Relaxed point defects in TePb3Se2 (P-3m1)

Each is one defect in a periodic cell, named by the atoms that it adds and removes. Nearby atoms may have rearranged, and its site needn't be the most stable one. Unless it was free, the lattice is the bulk crystal's, which may come from another functional.

Te in place of one Pb atom (Pb71Se48Te25, charge +2), relaxed in r2SCAN+rVV10:
144
Lattice="6.6372 11.4959 -10.8203 6.6372 11.4959 10.8203 13.2744 -7.664 -10.8203" pbc="T T T"
Se 17.822 5.178 -18.067
Pb 17.688 0 -16.245
Pb 15.459 3.821 -16.22
Pb 19.901 3.832 -16.23
Pb 17.696 7.667 -16.234
Pb 22.114 7.669 -16.228
Se 15.482 -1.287 -14.495
Se 17.692 2.559 -14.514
Se 15.491 6.379 -14.514
Se 19.912 6.382 -14.502
Se 22.114 10.215 -14.516
Pb 15.495 1.283 -12.774
Pb 13.286 5.12 -12.785
Pb 17.7 5.111 -12.788
Pb 11.066 8.943 -12.782
Pb 15.486 8.939 -12.784
Pb 19.907 8.937 -12.788
Te 13.277 -0.005 -10.825
Te 11.064 3.834 -10.826
Te 15.487 3.836 -10.821
Te 8.839 7.682 -10.815
Te 13.27 7.671 -10.811
Te 17.696 7.663 -10.822
Te 11.052 11.499 -10.806
Te 15.478 11.494 -10.811
Te 19.906 11.493 -10.821
Te 13.27 -7.546 -10.71
Te 15.384 -3.889 -10.713
Te 13.272 -5.114 -8.967
Pb 8.845 2.561 -8.863
Pb 13.276 2.555 -8.87
Pb 17.705 2.562 -8.867
Pb 6.627 6.389 -8.853
Pb 11.056 6.376 -8.869
Pb 15.489 6.388 -8.863
Pb 19.907 6.387 -8.858
Pb 13.278 10.213 -8.868
Pb 17.697 10.213 -8.864
Pb 22.117 10.208 -8.866
Pb 19.907 14.046 -8.871
Pb 15.491 14.057 -8.868
Pb 11.051 -1.245 -8.841
Pb 15.494 -1.245 -8.841
Pb 8.865 10.19 -8.845
Pb 11.09 14.047 -8.847
Pb 24.308 14.022 -8.841
Se 13.275 -2.695 -7.243
Se 8.847 -2.556 -7.151
Se 6.636 1.267 -7.151
Se 8.732 12.839 -7.236
Se 11.061 1.281 -7.141
Se 15.483 1.291 -7.136
Se 8.84 5.102 -7.134
Se 13.269 5.111 -7.139
Se 17.697 5.109 -7.141
Se 6.634 8.927 -7.126
Se 11.051 8.932 -7.107
Se 15.478 8.945 -7.128
Se 19.909 8.944 -7.141
Se 13.276 12.785 -7.106
Se 17.696 12.776 -7.137
Se 22.108 12.768 -7.136
Se 15.489 16.616 -7.135
Se 19.905 16.606 -7.143
Pb 6.637 -3.827 -5.41
Pb 8.843 -0.005 -5.411
Pb 13.268 0.025 -5.402
Pb 17.69 0.005 -5.425
Pb 6.638 3.809 -5.43
Pb 11.047 3.828 -5.412
Pb 15.485 3.831 -5.425
Pb 13.272 7.633 -5.428
Pb 8.856 7.66 -5.414
Pb 17.702 7.659 -5.424
Pb 11.071 11.486 -5.4
Pb 15.511 11.509 -5.429
Pb 19.91 11.492 -5.423
Pb 13.277 15.315 -5.415
Pb 17.693 15.338 -5.411
Se 6.636 -1.278 -3.679
Se 11.065 -1.283 -3.694
Se 8.842 2.546 -3.68
Se 13.27 2.494 -3.715
Se 4.413 2.552 -3.673
Se 17.701 2.562 -3.673
Se 6.579 6.349 -3.654
Se 11.051 6.369 -3.674
Se 15.487 6.388 -3.67
Se 19.908 6.385 -3.679
Se 8.856 10.213 -3.691
Se 13.272 10.215 -3.688
Se 17.697 10.212 -3.668
Se 11.066 14.042 -3.69
Se 15.492 14.063 -3.677
Se 19.959 14.08 -3.714
Se 13.276 17.946 -3.653
Se 17.7 17.889 -3.679
Pb 2.24 1.257 -2.015
Pb 6.636 1.269 -1.958
Pb 11.055 1.26 -1.965
Pb 15.483 1.265 -1.956
Pb 4.476 5.133 -2.017
Pb 8.858 5.091 -1.959
Pb 13.271 5.102 -1.958
Pb 17.675 5.09 -2.012
Pb 6.631 8.957 -1.956
Pb 15.428 8.974 -2.023
Pb 19.917 8.965 -2.011
Pb 8.846 12.772 -1.963
Pb 13.267 12.8 -1.95
Pb 17.702 12.774 -1.955
Pb 11.045 16.6 -1.955
Pb 15.507 16.599 -1.96
Pb 13.273 20.374 -2.021
Pb 11.032 8.926 -1.945
Te 6.614 3.831 0.011
Te 11.056 3.825 -0.007
Te 15.488 3.828 -0.006
Te 4.418 7.647 0.001
Te 8.839 7.66 -0.007
Te 13.296 7.651 -0.024
Te 6.638 11.495 -0.005
Te 11.069 11.489 -0.009
Te 15.506 11.485 -0.02
Te 8.849 15.326 -0.006
Te 13.274 15.333 -0.005
Te 11.069 19.17 -0.001
Te 17.794 7.606 0.096
Pb 6.629 6.39 1.972
Pb 11.053 6.386 1.954
Pb 15.448 6.376 1.981
Pb 8.847 10.222 1.959
Pb 13.273 10.218 1.956
Pb 11.055 14.048 1.957
Se 4.432 5.12 3.696
Se 6.638 8.945 3.68
Se 11.07 8.944 3.67
Se 8.851 12.771 3.674
Se 11.06 16.6 3.679
Pb 8.869 7.668 5.391
Pb 6.639 11.498 5.398
Pb 11.069 11.489 5.396
Pb 8.845 15.322 5.396
Se 8.844 10.224 7.147
